Relaxed structures: C2/c PaCl5(11-1) on Fm-3m CaF2(111)

1 cell of PaCl5(11-1) on 5 of CaF2(111), with [1-10] along [1-21]; the film is strained by +4.2% and −4.1% in the plane and −0.6% along its normal. The learned potential PET-MAD placed the film on the substrate, for up to three pairs of terminations. DFT then relaxed up to 6 Å on each side of the interface, with the rest of the substrate held and the rest of the film rigid, and the same atoms of each slab alone.

The interface (30 Ca, 40 Cl, 60 F and 8 Pa atoms), relaxed in r2SCAN+rVV10:
138
Lattice="0 6.6465 0 -9.5934 -3.3233 0 0 0 56" pbc="T T F"
F -9.589 -3.321 6.668
F -7.67 0.002 6.668
F -3.833 0.002 6.668
F -5.752 3.325 6.668
F -1.914 3.325 6.668
Ca -7.673 -2.217 7.477
Ca -9.591 1.106 7.477
Ca -5.754 1.106 7.477
Ca -1.917 1.106 7.477
Ca -3.835 4.429 7.477
F -9.589 -1.108 8.267
F -5.752 -1.108 8.267
F -7.67 2.216 8.267
F -3.833 2.216 8.267
F -1.914 5.539 8.267
F -7.674 -2.216 9.809
F -5.756 1.107 9.809
F -1.918 1.107 9.809
F -3.837 4.43 9.809
F 0 4.43 9.809
Ca -5.76 -1.108 10.593
Ca -7.678 2.215 10.593
Ca -3.841 2.215 10.593
Ca -0.004 2.215 10.593
Ca -1.922 5.538 10.593
F -7.675 -0.002 11.382
F -3.837 -0.002 11.382
F -5.756 3.322 11.382
F -1.919 3.322 11.382
F 0 6.645 11.382
F -5.756 -1.108 12.953
F -7.675 2.215 12.953
F -3.837 2.216 12.953
F 0 2.215 12.953
F -1.919 5.539 12.953
Ca -7.675 0 13.736
Ca -3.837 0 13.736
Ca 0 0 13.736
Ca -5.756 3.323 13.736
Ca -1.919 3.323 13.736
F -7.675 -2.216 14.519
F -5.756 1.108 14.519
F -1.919 1.108 14.519
F -3.837 4.431 14.519
F 0 4.431 14.519
F -7.675 0 16.086
F -3.837 0 16.086
F 0 0 16.086
F -5.756 3.323 16.086
F -1.919 3.323 16.086
Ca -7.675 -2.216 16.869
Ca -5.756 1.108 16.869
Ca -1.919 1.108 16.869
Ca -3.837 4.431 16.869
Ca 0 4.431 16.869
F -5.756 -1.108 17.653
F -7.675 2.215 17.653
F -3.837 2.216 17.653
F 0 2.215 17.653
F -1.919 5.539 17.653
F -7.672 -2.188 19.235
F -9.575 1.105 19.206
F -5.765 1.1 19.209
F -1.923 1.093 19.219
F -3.842 4.426 19.213
Ca -9.58 -1.108 20.009
Ca -5.78 -1.109 20.025
Ca -3.83 2.198 19.968
Ca -7.678 2.25 20.021
Ca -1.917 5.527 19.981
F -3.899 -0.044 20.798
F -7.665 0.099 20.839
F -5.729 3.301 20.763
F -1.88 3.316 20.754
F -0.008 6.626 20.773
F -3.755 2.195 22.246
F -9.515 -1.174 22.319
F -1.937 5.55 22.271
F -5.943 -1.245 22.434
F -7.67 2.457 22.483
Ca -3.821 -0.047 23.104
Ca -5.576 3.251 23.092
Ca -1.885 3.287 23.076
Ca -0.128 -0.018 23.171
Ca -7.695 0.132 23.161
F -5.667 1.086 23.659
F -0.055 4.409 23.739
F -3.745 4.417 23.806
F -1.98 1.121 23.872
F -8.304 -1.917 24.555
Cl -7.354 0.395 25.992
Cl -5.921 3.536 25.954
Cl -0.215 6.19 26.258
Pa -8.083 -1.956 26.763
Cl -0.414 2.586 27.785
Cl -6.369 -0.9 28.62
Cl -7.833 2.949 28.938
Cl -4.26 2.662 29.055
Cl -4.008 -0.716 30.525
Pa -5.822 3.867 30.568
Cl -0.64 4.423 31.215
Cl -1.538 1.109 31.328
Cl -7.517 -1.405 31.771
Cl -6.428 1.792 31.819
Cl -3.875 3.539 32.56
Pa -2.247 5.716 32.6
Cl -3.951 0.377 33.899
Cl -0.216 0.113 34.078
Cl -1.565 3.951 34.683
Cl -7.436 0.367 34.862
Pa -9.128 1.676 36.173
Cl -7.51 3.857 36.206
Cl -4.962 -1.038 36.956
Cl -3.862 2.161 36.985
Cl -1.226 -0.251 37.403
Cl -0.137 2.945 37.452
Cl -7.177 1.369 38.192
Pa -5.549 3.546 38.232
Cl -7.254 -1.792 39.532
Cl -3.518 4.589 39.711
Cl -4.867 1.782 40.316
Cl -1.145 1.52 40.494
Pa -2.837 2.83 41.806
Cl -1.218 5.011 41.839
Cl -7.164 -0.009 42.617
Cl -8.265 3.439 42.588
Cl -3.555 0.789 43.108
Cl -4.467 4.162 43.145
Pa -8.807 1.369 43.907
Cl -1.048 2.607 43.98
Cl -6.577 2.407 45.239
Cl -0.702 5.944 45.46
Cl -8.227 -0.491 46.03
Cl -4.532 -0.629 46.135
Pa -6.213 0.746 47.416
Cl -4.385 2.276 48.246
Cl -7.975 2.151 48.553
Cl -6.258 -0.964 49.262

The strained slab of C2/c PaCl5(11-1) alone (40 Cl and 8 Pa atoms), relaxed in r2SCAN+rVV10:
48
Lattice="0 6.6465 0 -9.5934 -3.3233 0 0 0 38.4" pbc="T T F"
Cl -8.277 -0.629 7.173
Cl -6.629 2.911 7.908
Cl -0.611 6.189 8.299
Pa -8.339 -2.296 9.018
Cl -0.305 2.486 10.321
Cl -6.32 -1.115 10.398
Cl -4.306 2.579 11.055
Cl -7.964 2.786 11.205
Cl -4.026 -0.753 12.531
Pa -5.805 3.829 12.577
Cl -1.522 1.062 13.335
Cl -0.602 4.363 13.293
Cl -7.487 -1.434 13.794
Cl -6.398 1.762 13.843
Cl -3.844 3.51 14.583
Pa -2.216 5.686 14.623
Cl -3.921 0.348 15.923
Cl -0.186 0.083 16.102
Cl -1.535 3.922 16.707
Cl -7.406 0.337 16.885
Pa -9.098 1.647 18.197
Cl -7.479 3.828 18.23
Cl -4.932 -1.067 18.98
Cl -3.832 2.132 19.009
Cl -1.196 -0.28 19.427
Cl -0.107 2.916 19.475
Cl -7.147 1.34 20.216
Pa -5.519 3.517 20.256
Cl -7.223 -1.822 21.555
Cl -3.488 4.56 21.734
Cl -4.837 1.752 22.339
Cl -1.115 1.491 22.518
Pa -2.806 2.8 23.829
Cl -1.188 4.981 23.862
Cl -7.134 -0.038 24.641
Cl -8.234 3.41 24.612
Cl -3.525 0.759 25.131
Cl -4.436 4.132 25.169
Pa -8.777 1.34 25.93
Cl -1.018 2.578 26.004
Cl -6.547 2.378 27.262
Cl -0.672 5.915 27.483
Cl -8.197 -0.521 28.054
Cl -4.501 -0.658 28.159
Pa -6.183 0.716 29.44
Cl -4.354 2.247 30.269
Cl -7.945 2.122 30.576
Cl -6.227 -0.993 31.285

The interface (30 Ca, 40 Cl, 60 F and 8 Pa atoms), relaxed in r2SCAN+rVV10:
138
Lattice="0 6.6465 0 -9.5934 -3.3233 0 0 0 56" pbc="T T F"
F -9.589 -3.321 7.207
F -7.67 0.002 7.207
F -3.833 0.002 7.207
F -5.752 3.325 7.207
F -1.914 3.325 7.207
Ca -7.673 -2.217 8.016
Ca -9.591 1.106 8.016
Ca -5.754 1.106 8.016
Ca -1.917 1.106 8.016
Ca -3.835 4.429 8.016
F -9.589 -1.108 8.806
F -5.752 -1.108 8.806
F -7.67 2.216 8.806
F -3.833 2.216 8.806
F -1.914 5.539 8.806
F -7.674 -2.216 10.348
F -5.756 1.107 10.348
F -1.918 1.107 10.348
F -3.837 4.43 10.348
F 0 4.43 10.348
Ca -5.76 -1.108 11.132
Ca -7.678 2.215 11.132
Ca -3.841 2.215 11.132
Ca -0.004 2.215 11.132
Ca -1.922 5.538 11.132
F -7.675 -0.002 11.921
F -3.837 -0.002 11.921
F -5.756 3.322 11.921
F -1.919 3.322 11.921
F 0 6.645 11.921
F -5.756 -1.108 13.492
F -7.675 2.215 13.492
F -3.837 2.216 13.492
F 0 2.215 13.492
F -1.919 5.539 13.492
Ca -7.675 0 14.275
Ca -3.837 0 14.275
Ca 0 0 14.275
Ca -5.756 3.323 14.275
Ca -1.919 3.323 14.275
F -7.675 -2.216 15.059
F -5.756 1.108 15.059
F -1.919 1.108 15.059
F -3.837 4.431 15.059
F 0 4.431 15.059
F -7.675 0 16.625
F -3.837 0 16.625
F 0 0 16.625
F -5.756 3.323 16.625
F -1.919 3.323 16.625
Ca -7.675 -2.216 17.409
Ca -5.756 1.108 17.409
Ca -1.919 1.108 17.409
Ca -3.837 4.431 17.409
Ca 0 4.431 17.409
F -5.756 -1.108 18.192
F -7.675 2.215 18.192
F -3.837 2.216 18.192
F 0 2.215 18.192
F -1.919 5.539 18.192
F -7.682 -2.214 19.753
F -5.761 1.101 19.75
F -1.918 1.105 19.752
F -3.838 4.429 19.753
F 0 4.431 19.752
Ca -5.762 -1.115 20.529
Ca -7.679 2.217 20.538
Ca -3.842 2.215 20.531
Ca -0.004 2.212 20.537
Ca -1.915 5.536 20.532
F -7.679 0.007 21.322
F -3.838 -0.005 21.308
F -0.004 0 21.328
F -5.77 3.311 21.307
F -1.915 3.319 21.313
F -5.763 -1.15 22.838
F -3.852 2.241 22.841
F -9.591 -1.109 22.871
F -7.689 2.234 22.884
F -1.913 5.518 22.858
Ca -7.682 -0.001 23.639
Ca -3.842 -0.023 23.614
Ca -1.929 3.323 23.644
Ca -0.01 0.002 23.671
Ca -5.756 3.317 23.651
F -5.729 1.045 24.339
F -1.98 1.111 24.355
F -7.666 -2.176 24.478
F -3.843 4.429 24.466
F -0.003 4.426 24.467
Cl -6.651 2.359 26.669
Cl -0.397 0.868 26.758
Cl -6.441 -0.945 27.866
Pa -8.095 3.607 28.277
Cl -3.836 0.865 28.506
Cl -2.941 4.148 28.623
Cl -9.066 1.444 29.034
Pa -4.52 -1.085 29.898
Cl -6.103 3.271 30.042
Cl -9.228 -1.837 30.138
Cl -6.183 0.117 31.292
Cl -2.523 0.019 31.39
Cl -4.062 4.054 32.166
Cl -0.34 3.793 32.345
Cl -0.413 0.637 33.689
Pa -2.031 5.102 33.656
Cl -7.459 -0.935 34.439
Cl -6.359 2.264 34.468
Cl -3.723 -0.148 34.886
Cl -2.634 3.048 34.935
Pa -8.046 3.649 35.715
Cl -0.08 4.796 35.675
Cl -0.157 1.634 37.015
Cl -6.015 -1.954 37.194
Cl -7.364 1.885 37.799
Cl -3.642 1.623 37.977
Pa -5.333 2.933 39.289
Cl -3.715 5.114 39.321
Cl -1.168 0.219 40.071
Cl -0.068 3.418 40.1
Cl -7.025 -2.317 40.519
Cl -5.936 0.879 40.567
Cl -3.383 2.626 41.307
Pa -1.754 4.803 41.347
Cl -3.459 -0.536 42.647
Cl -9.318 2.523 42.826
Cl -7.082 -0.411 43.543
Cl -1.254 3.116 43.581
Cl -6.914 3.019 44.793
Pa -8.708 0.786 45.01
Cl -3.642 1.493 45.355
Cl -9.383 -1.272 46.275
Cl -4.055 4.903 46.287
Cl -0.593 5.479 46.463
Pa -5.19 2.743 46.891
Cl -6.813 0.539 47.099
Cl -6.859 3.909 48.378
Cl -3.767 2.106 48.873

The strained slab of C2/c PaCl5(11-1) alone (40 Cl and 8 Pa atoms), relaxed in r2SCAN+rVV10:
48
Lattice="0 6.6465 0 -9.5934 -3.3233 0 0 0 35.84" pbc="T T F"
Cl -9.42 -2.073 6.576
Cl -6.372 2.709 7.084
Cl -6.43 -0.633 8.435
Pa -8.051 -2.785 8.531
Cl -3.106 4.365 9.022
Cl -9.176 1.711 9.102
Cl -3.872 1.124 9.254
Cl -9.57 -1.575 10.096
Pa -4.569 -0.928 10.479
Cl -6.357 3.564 10.622
Cl -2.44 0.023 11.895
Cl -6.132 0.32 11.939
Cl -3.971 4.023 12.607
Cl -0.249 3.761 12.786
Cl -0.322 0.605 14.13
Pa -1.941 5.071 14.098
Cl -7.369 -0.966 14.88
Cl -6.268 2.233 14.909
Cl -3.632 -0.179 15.327
Cl -2.544 3.017 15.376
Cl -9.583 1.441 16.116
Pa -7.955 3.617 16.156
Cl -0.067 1.603 17.456
Cl -5.925 -1.986 17.635
Cl -7.274 1.853 18.24
Cl -3.551 1.592 18.418
Pa -5.243 2.901 19.73
Cl -3.625 5.082 19.763
Cl -9.571 0.063 20.542
Cl -1.077 0.187 20.513
Cl -6.934 -2.349 20.96
Cl -5.846 0.847 21.008
Cl -3.292 2.595 21.748
Pa -1.664 4.771 21.788
Cl -3.369 -0.567 23.088
Cl -9.227 2.491 23.267
Cl -6.992 -0.442 23.984
Cl -1.163 3.084 24.023
Cl -6.823 2.988 25.234
Pa -8.617 0.755 25.451
Cl -3.551 1.461 25.797
Cl -9.292 -1.304 26.716
Cl -3.964 4.871 26.728
Cl -0.503 5.448 26.904
Pa -5.1 2.712 27.332
Cl -6.722 0.507 27.54
Cl -6.769 3.878 28.819
Cl -3.676 2.074 29.314
